Relaxed point defects in LaBi15W8O48 (P1)

Each is one defect in a periodic cell, named by the atoms that it adds and removes. Nearby atoms may have rearranged, and its site needn't be the most stable one. Unless it was free, the lattice is the bulk crystal's, which may come from another functional.

Bi in place of one W atom (Bi31La2O96W15, charge -2, atomic moments summing to 0.9 μB), loosely relaxed in r2SCAN+rVV10:
144
Lattice="-10.8528 0.0069 -0.0082 -0.0083 -0.0165 -10.8533 0.0105 -16.3984 -0.0247" pbc="T T T"
W -5.329 -12.307 -10.857
O -5.867 -10.5 -10.821
O -10.348 -14.124 -10.65
O -0.218 -10.479 -10.614
O -8.468 -5.919 -10.55
O -5.136 -14.17 -10.482
O -3.09 -5.88 -10.485
O -7.852 -2.312 -10.453
O -2.396 -2.304 -10.433
O -1.533 -12.746 -9.885
O -7.169 -12.56 -9.65
O -9.803 -3.861 -9.58
O -4.381 -3.798 -9.561
O -1.302 -16.393 -9.467
O -9.537 -8.234 -9.469
O -6.793 -8.206 -9.465
O -4.104 -8.214 -9.478
O -1.379 -8.117 -9.493
O -4.049 -0.092 -9.449
O -9.453 -0.026 -9.436
O -6.743 -0.033 -9.439
O -4.634 -11.941 -9.121
O -9.761 -12.068 -9.026
O -7.03 -4.362 -9.046
O -1.603 -4.366 -9.024
Bi -10.746 -15.129 -8.262
Bi -5.296 -15.127 -8.275
W -8.188 -12.322 -8.197
Bi -5.52 -9.447 -8.195
Bi -0.157 -9.434 -8.199
Bi -8.214 -7.012 -8.204
Bi -2.852 -6.888 -8.249
W -5.475 -4.1 -8.164
W -0.036 -4.111 -8.157
Bi -8.046 -1.278 -8.215
Bi -2.608 -1.294 -8.212
Bi -2.758 -12.284 -8.129
O -3.069 -14.384 -7.851
O -7.801 -10.496 -7.932
O -2.41 -10.179 -7.898
O -5.065 -5.889 -7.856
O -10.5 -5.882 -7.806
O -8.445 -14.116 -7.745
O -5.757 -2.297 -7.716
O -0.295 -2.297 -7.739
O -6.482 -12.551 -6.881
O -0.821 -12.633 -6.884
O -9.503 -8.233 -6.77
O -6.746 -8.202 -6.765
O -9.208 -3.831 -6.849
O -3.789 -3.836 -6.846
O -9.558 -16.382 -6.74
O -1.376 -16.371 -6.747
O -4.064 -8.21 -6.735
O -1.332 -8.104 -6.746
O -4.127 -0.083 -6.714
O -6.858 -0.005 -6.698
O -9.121 -12.005 -6.257
O -6.557 -4.369 -6.341
O -1.137 -4.363 -6.332
O -3.846 -11.997 -6.155
Bi -2.838 -15.139 -5.567
Bi -8.21 -15.132 -5.503
Bi -2.616 -9.434 -5.549
Bi -5.416 -6.983 -5.477
Bi -10.712 -6.921 -5.513
W -8.109 -4.108 -5.452
Bi -5.548 -1.294 -5.493
Bi -0.096 -1.262 -5.479
W -10.741 -12.275 -5.414
W -5.453 -12.335 -5.416
La -8.159 -9.719 -5.438
W -2.687 -4.097 -5.444
O -0.228 -10.452 -5.187
O -5.161 -14.157 -5.071
O -5.873 -10.543 -5.067
O -8.476 -5.909 -5.131
O -3.071 -5.878 -5.07
O -7.84 -2.303 -5.018
O -2.403 -2.288 -5.032
O -10.498 -14.063 -4.93
O -1.656 -12.447 -4.229
O -9.801 -3.85 -4.154
O -7.068 -12.621 -4.094
O -4.372 -3.809 -4.144
O -6.745 -16.365 -4.018
O -1.308 -16.372 -4.036
O -9.534 -8.25 -4.025
O -6.795 -8.185 -4.021
O -4.107 -8.217 -4.045
O -1.391 -8.151 -4.038
O -9.459 -0.028 -4
O -4.038 -0.038 -4.005
O -4.321 -12.109 -3.578
O -9.653 -11.959 -3.61
O -7.022 -4.367 -3.621
O -1.608 -4.334 -3.603
Bi -10.744 -15.117 -2.772
Bi -5.316 -15.138 -2.795
W -2.726 -12.288 -2.774
Bi -0.142 -9.433 -2.762
Bi -8.21 -6.99 -2.774
Bi -2.845 -6.902 -2.829
Bi -8.048 -1.272 -2.765
Bi -2.608 -1.267 -2.792
Bi -5.543 -9.466 -2.721
W -5.465 -4.092 -2.745
W -0.038 -4.106 -2.735
W -8.14 -12.312 -2.638
O -7.719 -10.464 -2.494
O -2.415 -10.49 -2.379
O -10.523 -5.882 -2.4
O -5.053 -5.88 -2.415
O -8.52 -14.128 -2.322
O -2.88 -14.103 -2.345
O -5.736 -2.286 -2.329
O -0.277 -2.292 -2.299
O -0.891 -12.494 -1.627
O -6.491 -12.637 -1.437
O -9.512 -8.241 -1.364
O -6.754 -8.145 -1.365
O -9.207 -3.846 -1.424
O -3.789 -3.815 -1.409
O -6.783 -16.375 -1.347
O -4.038 -8.203 -1.299
O -1.341 -8.143 -1.319
O -9.5 -0.05 -1.285
O -4.093 -0.038 -1.308
O -1.381 -0.004 -1.275
O -3.774 -12.111 -0.91
O -9.136 -11.938 -0.884
O -6.549 -4.35 -0.919
O -1.14 -4.357 -0.905
Bi -8.215 -15.084 -0.103
Bi -2.8 -15.14 -0.079
W -0.033 -12.313 -0.063
Bi -2.617 -9.414 -0.065
Bi -5.411 -6.962 -0.078
Bi -10.708 -6.918 -0.096
Bi -5.523 -1.276 -0.075
Bi -0.073 -1.293 -0.07
La -8.159 -9.743 -0.04
W -8.102 -4.104 -0.028
W -2.686 -4.088 -0.012

W in place of one O atom (Bi30La2O95W17, charge +2), loosely relaxed in r2SCAN+rVV10:
144
Lattice="-10.8528 0.0069 -0.0082 -0.0083 -0.0165 -10.8533 0.0105 -16.3984 -0.0247" pbc="T T T"
W -5.416 -12.368 -10.817
W -10.851 -12.279 -10.782
La -8.095 -9.754 -10.807
W -2.734 -4.165 -10.77
W -8.138 -4.093 -10.804
Bi -5.577 -1.255 -10.845
O -5.125 -14.19 -10.591
O -10.469 -14.082 -10.58
O -2.876 -6.05 -10.571
O -7.81 -2.277 -10.552
O -0.334 -10.424 -10.484
O -8.532 -5.948 -10.516
O -5.855 -10.565 -10.365
O -2.528 -2.339 -10.418
O -6.792 -16.348 -9.455
O -9.489 -8.267 -9.493
O -1.31 -8.158 -9.491
O -1.382 -0.021 -9.462
O -6.898 -12.702 -9.381
O -1.405 -12.592 -9.415
O -3.975 -8.386 -9.354
O -9.555 -3.821 -9.362
O -9.509 -0.053 -9.443
O -4.081 -0.024 -9.438
O -4.064 -12.155 -9.294
O -9.483 -11.946 -9.288
O -6.811 -4.378 -9.311
O -1.36 -4.413 -9.29
O -4.157 -4.18 -9.323
O -6.696 -7.945 -9.249
Bi -8.501 -6.745 -8.324
Bi -2.103 -6.521 -8.329
Bi -10.847 -15.18 -8.226
Bi -5.333 -15.123 -8.197
Bi -0.076 -9.51 -8.241
W -5.153 -7.68 -8.225
Bi -2.694 -1.298 -8.213
Bi -8.097 -1.244 -8.205
W -2.674 -12.376 -8.066
O -5.601 -2.2 -8.093
W -8.162 -12.443 -8.049
O -10.709 -6.031 -7.978
W -10.834 -3.978 -8.04
W -5.504 -4 -8.045
O -7.726 -10.458 -7.904
Bi -5.562 -10.481 -7.913
O -0.384 -2.226 -7.866
O -8.633 -14.192 -7.843
O -2.997 -14.221 -7.809
O -2.343 -10.536 -7.778
O -5.714 -6.05 -7.539
O -6.847 -16.396 -6.763
O -1.294 -8.113 -6.768
O -1.418 -16.383 -6.737
O -6.751 -12.665 -6.719
O -1.205 -12.665 -6.706
O -9.334 -8.249 -6.748
O -4.081 -4.029 -6.662
O -9.5 -3.949 -6.672
O -9.586 -0.039 -6.717
O -4.161 -0.047 -6.713
O -4.005 -12.15 -6.562
O -9.423 -11.93 -6.555
O -4.202 -7.996 -6.625
O -1.378 -4.401 -6.614
O -6.831 -3.987 -6.614
Bi -2.85 -15.136 -5.55
O -5.873 -10.5 -5.554
Bi -2.519 -9.429 -5.55
Bi -8.258 -15.145 -5.492
Bi -10.598 -6.978 -5.483
La -8.22 -9.941 -5.39
W -2.723 -4.064 -5.357
Bi -5.578 -1.225 -5.409
Bi -0.138 -1.246 -5.42
W -5.39 -12.394 -5.276
W -0.032 -12.297 -5.344
W -8.161 -4.051 -5.31
O -5.203 -14.214 -5.229
O -0.378 -10.413 -5.233
O -2.449 -2.24 -5.201
O -8.365 -5.908 -5.126
O -10.42 -14.056 -5.009
Bi -5.228 -6.687 -4.962
O -7.972 -2.194 -4.99
O -3.072 -5.896 -4.926
O -6.733 -8.228 -4.09
O -1.312 -8.164 -4.054
O -9.502 -16.396 -4.017
O -6.784 -16.366 -4.009
O -1.346 -16.357 -4.036
O -6.865 -12.469 -3.99
O -1.437 -12.495 -4.001
O -9.492 -8.326 -4.04
O -4.102 -0.058 -4.002
O -4.141 -12.049 -3.885
O -9.493 -11.789 -3.896
O -4.009 -8.187 -3.942
O -6.759 -4.27 -3.908
O -1.377 -4.258 -3.891
O -9.58 -3.882 -3.944
O -4.142 -3.717 -3.938
Bi -10.781 -15.09 -2.772
Bi -0.09 -9.525 -2.776
Bi -8.208 -7.034 -2.812
Bi -2.607 -6.901 -2.77
Bi -8.137 -1.276 -2.771
Bi -2.623 -1.272 -2.77
Bi -5.35 -15.175 -2.708
Bi -5.455 -9.42 -2.7
W -5.44 -3.966 -2.651
W -2.707 -12.275 -2.629
W -8.156 -12.221 -2.63
O -5.097 -5.97 -2.606
W -0.026 -4.08 -2.641
O -3.027 -14.092 -2.353
O -8.56 -14.022 -2.417
O -7.717 -10.383 -2.448
O -2.445 -10.428 -2.404
O -10.594 -5.941 -2.412
O -0.287 -2.217 -2.378
O -5.792 -2.207 -2.342
O -9.457 -8.296 -1.381
O -1.284 -8.231 -1.351
O -9.566 -16.389 -1.311
O -1.43 -16.391 -1.323
O -6.823 -16.336 -1.317
O -6.716 -12.514 -1.261
O -1.226 -12.463 -1.284
O -3.992 -8.186 -1.286
O -6.677 -8.123 -1.333
O -4.116 -0.038 -1.299
O -6.766 -4.452 -1.192
O -1.368 -4.273 -1.162
O -4.057 -3.972 -1.219
O -9.422 -3.855 -1.249
O -4.056 -11.993 -1.147
O -9.414 -11.823 -1.12
Bi -5.306 -6.647 -0.484
Bi -10.679 -6.909 -0.229
Bi -8.262 -15.11 -0.063
Bi -2.825 -15.128 -0.073
Bi -2.557 -9.487 -0.102
Bi -0.137 -1.299 -0.099

W in place of one O atom (Bi30La2O95W17, charge +4), loosely relaxed in r2SCAN+rVV10:
144
Lattice="-10.8528 0.0069 -0.0082 -0.0083 -0.0165 -10.8533 0.0105 -16.3984 -0.0247" pbc="T T T"
La -8.093 -9.767 -10.863
W -2.704 -4.132 -10.858
Bi -5.533 -1.233 -10.852
W -5.404 -12.364 -10.811
W -10.844 -12.283 -10.815
O -5.134 -14.177 -10.607
O -10.451 -14.075 -10.587
O -7.865 -2.282 -10.553
O -0.312 -10.422 -10.503
O -2.768 -5.984 -10.47
O -8.534 -5.878 -10.488
O -2.69 -2.328 -10.444
O -5.847 -10.558 -10.283
O -9.8 -3.773 -9.578
O -1.429 -12.574 -9.463
O -9.488 -8.273 -9.509
O -1.325 -8.185 -9.492
O -4.409 -4.205 -9.492
O -4.06 -16.402 -9.436
O -6.782 -16.337 -9.438
O -6.922 -12.701 -9.407
O -4.003 -8.438 -9.389
O -9.506 -0.036 -9.433
O -1.366 -0.021 -9.444
O -4.089 -12.161 -9.262
O -9.509 -11.955 -9.26
O -6.703 -7.905 -9.273
O -7.094 -4.253 -9.036
O -1.621 -4.192 -9.01
Bi -0.077 -9.546 -8.268
W -5.143 -7.677 -8.261
Bi -8.511 -6.774 -8.313
Bi -2.134 -6.597 -8.304
Bi -10.84 -15.165 -8.203
Bi -5.342 -15.104 -8.192
W -0.015 -3.971 -8.153
Bi -2.696 -1.254 -8.183
Bi -8.101 -1.204 -8.18
W -8.175 -12.426 -8.064
W -2.648 -12.389 -8.072
O -10.76 -5.971 -8.076
W -5.551 -4.036 -8.127
Bi -5.534 -10.501 -7.984
O -5.577 -2.239 -7.962
O -7.702 -10.472 -7.874
O -8.585 -14.183 -7.809
O -2.97 -14.217 -7.808
O -2.351 -10.537 -7.767
O -0.245 -2.224 -7.716
O -5.695 -6.017 -7.578
O -9.3 -4.041 -6.875
O -6.83 -16.364 -6.751
O -1.16 -12.653 -6.752
O -9.345 -8.251 -6.756
O -1.286 -8.146 -6.765
O -3.899 -4.071 -6.827
O -1.404 -16.37 -6.724
O -6.677 -12.649 -6.741
O -4.225 -8.014 -6.663
O -9.564 -0.014 -6.697
O -4.14 -0.031 -6.701
O -3.972 -12.16 -6.53
O -9.388 -11.95 -6.523
O -1.183 -4.382 -6.382
O -6.606 -4.047 -6.325
Bi -2.491 -9.497 -5.563
Bi -8.239 -15.116 -5.471
Bi -2.826 -15.118 -5.514
Bi -10.615 -7.02 -5.461
W -2.703 -4.09 -5.456
O -5.864 -10.51 -5.371
La -8.223 -9.958 -5.381
W -8.168 -4.051 -5.422
Bi -5.544 -1.204 -5.428
Bi -0.101 -1.228 -5.409
W -5.39 -12.398 -5.312
W -0.026 -12.321 -5.345
O -0.372 -10.429 -5.22
O -2.521 -2.284 -5.153
O -5.162 -14.223 -5.122
O -8.346 -5.876 -5.05
O -10.447 -14.085 -5.022
Bi -5.223 -6.701 -4.998
O -3.051 -5.89 -4.96
O -8.119 -2.231 -5.033
O -9.87 -3.929 -4.197
O -6.744 -8.2 -4.132
O -1.299 -8.188 -4.059
O -4.407 -3.806 -4.14
O -9.487 -16.378 -3.991
O -6.779 -16.378 -4.01
O -1.355 -16.342 -4.016
O -6.907 -12.557 -4.016
O -1.48 -12.517 -4.043
O -9.491 -8.321 -4.042
O -4.012 -8.184 -3.983
O -4.088 -0.061 -3.989
O -9.526 -11.849 -3.872
O -4.162 -12.041 -3.848
O -1.66 -4.224 -3.616
O -7.063 -4.145 -3.613
Bi -10.788 -15.076 -2.762
Bi -0.074 -9.554 -2.769
Bi -5.49 -9.486 -2.835
Bi -8.196 -7.036 -2.824
Bi -2.599 -6.951 -2.786
W -0.079 -4.072 -2.754
Bi -5.348 -15.147 -2.741
W -2.721 -12.279 -2.653
W -8.144 -12.245 -2.654
W -5.499 -3.986 -2.734
Bi -8.136 -1.236 -2.739
Bi -2.635 -1.244 -2.747
O -7.729 -10.375 -2.567
O -5.202 -5.959 -2.631
O -8.539 -14.032 -2.36
O -2.397 -10.437 -2.409
O -10.632 -5.895 -2.417
O -0.198 -2.236 -2.372
O -3.02 -14.091 -2.334
O -5.635 -2.236 -2.257
O -9.452 -8.29 -1.386
O -6.669 -8.177 -1.366
O -1.272 -8.242 -1.358
O -3.886 -4.084 -1.371
O -9.232 -3.884 -1.448
O -9.537 -16.391 -1.302
O -1.402 -16.373 -1.313
O -6.809 -16.343 -1.313
O -1.183 -12.473 -1.33
O -6.681 -12.425 -1.285
O -3.952 -8.214 -1.331
O -4.096 -0.02 -1.284
O -4.02 -11.969 -1.113
O -9.374 -11.797 -1.103
O -6.574 -4.413 -0.953
O -1.156 -4.191 -0.925
Bi -5.298 -6.748 -0.522
Bi -2.552 -9.545 -0.153
Bi -10.695 -6.944 -0.218
Bi -8.231 -15.091 -0.054
Bi -2.806 -15.107 -0.071
W -8.122 -4.06 -0.054
Bi -0.095 -1.254 -0.083

W in place of one O atom (Bi30La2O95W17, charge +6), loosely relaxed in r2SCAN+rVV10:
144
Lattice="-10.8528 0.0069 -0.0082 -0.0083 -0.0165 -10.8533 0.0105 -16.3984 -0.0247" pbc="T T T"
Bi -5.528 -1.26 -10.846
O -5.176 -14.164 -10.613
O -7.862 -2.282 -10.553
O -10.47 -14.048 -10.546
O -0.331 -10.468 -10.515
O -2.765 -5.984 -10.483
O -8.539 -5.877 -10.5
O -2.683 -2.328 -10.438
O -5.815 -10.593 -10.24
O -1.549 -12.587 -9.588
O -9.795 -3.775 -9.581
O -7.059 -12.684 -9.49
O -9.491 -8.264 -9.518
O -1.325 -8.174 -9.506
O -4.405 -4.21 -9.493
O -6.771 -16.36 -9.42
O -4.01 -8.365 -9.417
O -9.508 -0.062 -9.423
O -4.065 -0.014 -9.403
O -1.367 -0.035 -9.436
O -6.723 -7.897 -9.299
O -4.221 -12.258 -9.102
O -9.683 -11.99 -9.071
O -7.092 -4.257 -9.043
O -1.618 -4.2 -9.016
Bi -0.073 -9.497 -8.279
W -5.173 -7.656 -8.281
Bi -8.53 -6.734 -8.33
Bi -2.136 -6.576 -8.324
Bi -10.84 -15.203 -8.192
Bi -5.352 -15.155 -8.178
W -2.642 -12.413 -8.175
W -0.012 -3.963 -8.156
Bi -2.696 -1.274 -8.168
Bi -8.101 -1.227 -8.171
W -8.215 -12.429 -8.134
O -10.765 -5.976 -8.077
W -5.55 -4.028 -8.133
Bi -5.511 -10.442 -7.996
O -5.574 -2.233 -7.974
O -8.551 -14.173 -7.762
O -2.885 -14.203 -7.758
O -2.396 -10.591 -7.791
O -7.684 -10.538 -7.83
O -0.246 -2.218 -7.732
O -5.718 -6.016 -7.569
O -1.016 -12.614 -6.875
O -9.301 -4.04 -6.883
O -6.553 -12.72 -6.793
O -9.355 -8.238 -6.771
O -1.294 -8.146 -6.778
O -3.902 -4.073 -6.831
O -6.824 -16.363 -6.734
O -1.398 -16.39 -6.709
O -4.247 -8.019 -6.684
O -9.557 -0.033 -6.687
O -4.14 -0.03 -6.682
O -3.869 -12.203 -6.376
O -1.179 -4.376 -6.39
O -9.241 -12.004 -6.338
O -6.606 -4.037 -6.33
Bi -2.511 -9.451 -5.56
Bi -8.239 -15.152 -5.458
Bi -2.796 -15.161 -5.474
Bi -10.622 -6.985 -5.482
W -2.7 -4.083 -5.465
W -5.382 -12.417 -5.413
W -10.841 -12.309 -5.449
La -8.21 -9.856 -5.366
W -8.166 -4.04 -5.428
Bi -0.094 -1.25 -5.394
Bi -5.539 -1.219 -5.406
O -5.866 -10.555 -5.285
O -0.347 -10.464 -5.212
O -2.521 -2.281 -5.161
O -8.361 -5.872 -5.057
O -5.153 -14.185 -4.97
O -10.555 -14.07 -4.99
Bi -5.212 -6.668 -5.027
O -3.048 -5.892 -4.974
O -8.126 -2.224 -5.042
O -1.64 -12.483 -4.17
O -6.748 -8.176 -4.158
O -9.87 -3.923 -4.202
O -7.057 -12.572 -4.106
O -1.303 -8.186 -4.075
O -4.403 -3.803 -4.148
O -9.498 -16.384 -3.982
O -6.784 -16.381 -4.001
O -1.359 -16.366 -3.997
O -9.498 -8.274 -4.049
O -4.003 -8.181 -4.022
O -4.092 -0.081 -3.973
O -4.309 -12.004 -3.673
O -9.682 -11.92 -3.698
O -1.66 -4.225 -3.625
O -7.061 -4.146 -3.624
Bi -5.481 -9.459 -2.876
Bi -8.203 -6.969 -2.85
W -2.757 -12.272 -2.763
Bi -0.062 -9.506 -2.764
Bi -2.601 -6.922 -2.81
W -0.08 -4.063 -2.762
Bi -5.354 -15.17 -2.72
Bi -10.808 -15.109 -2.739
W -8.174 -12.256 -2.729
W -5.496 -3.978 -2.744
Bi -2.647 -1.273 -2.727
Bi -8.143 -1.249 -2.725
O -7.764 -10.399 -2.582
O -5.186 -5.954 -2.648
O -2.377 -10.473 -2.386
O -10.626 -5.891 -2.426
O -0.196 -2.233 -2.376
O -2.987 -14.053 -2.326
O -8.498 -14.016 -2.269
O -5.632 -2.23 -2.267
O -1.029 -12.49 -1.458
O -9.231 -3.879 -1.452
O -6.567 -12.383 -1.364
O -9.45 -8.245 -1.402
O -3.946 -8.201 -1.367
O -1.27 -8.224 -1.371
O -6.661 -8.145 -1.393
O -3.889 -4.076 -1.374
O -6.815 -16.372 -1.296
O -1.399 -16.393 -1.304
O -9.547 -0.011 -1.268
O -4.082 -0.039 -1.274
O -3.881 -11.982 -0.953
O -6.572 -4.413 -0.966
O -9.22 -11.815 -0.925
O -1.153 -4.191 -0.933
Bi -5.277 -6.717 -0.547
Bi -2.561 -9.505 -0.164
Bi -10.701 -6.898 -0.239
Bi -2.788 -15.151 -0.054
W -10.796 -12.258 -0.064
W -8.118 -4.057 -0.062
Bi -0.09 -1.282 -0.071
Bi -8.224 -15.127 -0.045
W -5.373 -12.353 -0.022
La -8.027 -9.626 -0.048
W -2.693 -4.113 -0.011

W in place of one O atom (Bi30La2O95W17, charge +8), loosely relaxed in r2SCAN+rVV10:
144
Lattice="-10.8528 0.0069 -0.0082 -0.0083 -0.0165 -10.8533 0.0105 -16.3984 -0.0247" pbc="T T T"
Bi -8.218 -15.124 -10.869
Bi -5.525 -1.229 -10.801
O -2.488 -2.302 -10.695
O -5.221 -14.204 -10.61
O -7.835 -2.304 -10.577
O -10.453 -14.025 -10.518
O -0.45 -10.487 -10.548
O -8.57 -5.876 -10.484
O -2.932 -5.933 -10.354
O -5.678 -10.61 -10.233
O -7.107 -12.629 -9.579
O -1.583 -12.641 -9.608
O -9.751 -3.761 -9.555
O -9.507 -8.287 -9.529
O -1.383 -8.149 -9.533
O -6.683 -7.868 -9.495
O -4.331 -3.805 -9.53
O -6.779 -16.327 -9.398
O -9.5 -0.021 -9.411
O -4.047 -0.022 -9.377
O -1.344 -0.013 -9.417
O -9.706 -11.922 -9.077
O -6.968 -4.307 -9.084
O -1.597 -4.115 -9.069
O -4.275 -12.372 -8.983
O -3.991 -8.389 -8.608
Bi -0.142 -9.492 -8.308
Bi -8.72 -6.697 -8.317
Bi -2.178 -6.572 -8.305
Bi -10.811 -15.18 -8.171
W -8.207 -12.346 -8.177
W -5.5 -7.549 -8.205
O -10.795 -5.986 -8.196
W -5.482 -3.856 -8.163
W -0.019 -3.933 -8.166
Bi -5.351 -15.165 -8.144
W -2.573 -12.479 -8.142
Bi -8.126 -1.192 -8.111
Bi -2.659 -1.229 -8.115
Bi -5.359 -10.68 -8.029
O -7.602 -10.492 -7.94
O -5 -5.878 -7.871
O -5.726 -2.106 -7.935
O -2.413 -10.643 -7.794
O -2.801 -14.246 -7.701
O -8.466 -14.075 -7.71
O -0.156 -2.202 -7.694
O -0.953 -12.581 -6.892
O -6.385 -12.525 -6.918
O -9.317 -4.199 -6.897
O -9.473 -8.216 -6.796
O -1.378 -8.17 -6.761
O -3.907 -3.798 -6.81
O -9.513 -16.382 -6.694
O -1.368 -16.404 -6.687
O -6.798 -16.333 -6.709
O -6.151 -8.24 -6.693
O -4.096 -0.068 -6.673
O -1.212 -4.399 -6.463
O -6.583 -4.273 -6.44
O -3.803 -12.214 -6.304
O -9.197 -11.901 -6.339
W -10.766 -12.298 -5.453
La -8.062 -9.694 -5.488
Bi -2.417 -9.585 -5.523
W -8.13 -4.099 -5.489
W -2.691 -4.056 -5.472
Bi -2.769 -15.199 -5.423
Bi -8.193 -15.134 -5.415
W -5.33 -12.417 -5.355
Bi -10.679 -7.016 -5.421
Bi -0.042 -1.25 -5.358
Bi -5.534 -1.224 -5.387
O -8.07 -2.277 -5.273
O -0.398 -10.458 -5.213
O -5.785 -10.578 -5.112
O -3.148 -5.846 -5.072
O -2.384 -2.284 -5.082
O -5.237 -14.213 -5.022
O -10.524 -14.053 -5.032
O -8.31 -5.916 -4.988
Bi -5.414 -6.606 -4.87
O -7.105 -12.586 -4.181
O -1.619 -12.485 -4.175
O -4.066 -8.16 -4.158
O -9.799 -3.899 -4.194
O -9.502 -8.3 -4.053
O -1.318 -8.238 -4.079
O -4.331 -3.73 -4.094
O -9.47 -16.383 -3.965
O -1.326 -16.371 -3.976
O -6.774 -8.16 -4.03
O -4.08 -0.099 -3.965
O -6.785 -0.009 -3.953
O -9.701 -11.911 -3.694
O -1.598 -4.338 -3.687
O -6.997 -4.064 -3.702
O -4.294 -12.124 -3.619
Bi -5.475 -9.496 -2.876
Bi -2.632 -6.926 -2.905
W -8.162 -12.25 -2.767
Bi -8.274 -6.967 -2.779
W -0.048 -4.112 -2.786
Bi -5.34 -15.2 -2.707
Bi -10.794 -15.116 -2.713
W -2.703 -12.338 -2.743
Bi -0.026 -9.538 -2.75
O -5.232 -5.949 -2.723
W -5.482 -3.904 -2.736
Bi -2.607 -1.299 -2.698
Bi -8.135 -1.221 -2.653
O -7.725 -10.417 -2.573
O -10.558 -5.957 -2.494
O -2.907 -14.119 -2.339
O -8.466 -13.99 -2.256
O -2.398 -10.51 -2.333
O -0.266 -2.309 -2.348
O -5.636 -2.187 -2.229
O -0.988 -12.53 -1.483
O -6.502 -12.373 -1.421
O -9.473 -8.31 -1.383
O -6.664 -8.164 -1.364
O -1.296 -8.237 -1.407
O -3.945 -8.138 -1.401
O -3.919 -4.137 -1.378
O -9.251 -3.899 -1.439
O -6.818 -16.363 -1.288
O -1.358 -16.376 -1.293
O -9.522 -0.012 -1.268
O -4.077 -0.04 -1.255
O -6.596 -4.444 -1.026
O -1.176 -4.41 -0.991
O -3.806 -12.1 -0.897
O -9.222 -11.786 -0.93
Bi -5.315 -6.666 -0.63
Bi -10.744 -6.92 -0.263
Bi -2.58 -9.521 -0.223
W -10.781 -12.255 -0.079
W -8.118 -4.066 -0.064
Bi -2.771 -15.167 -0.044
W -5.356 -12.402 -0.049
La -7.982 -9.657 -0.045
W -2.674 -4.102 -0.044
Bi -0.094 -1.284 -0.039
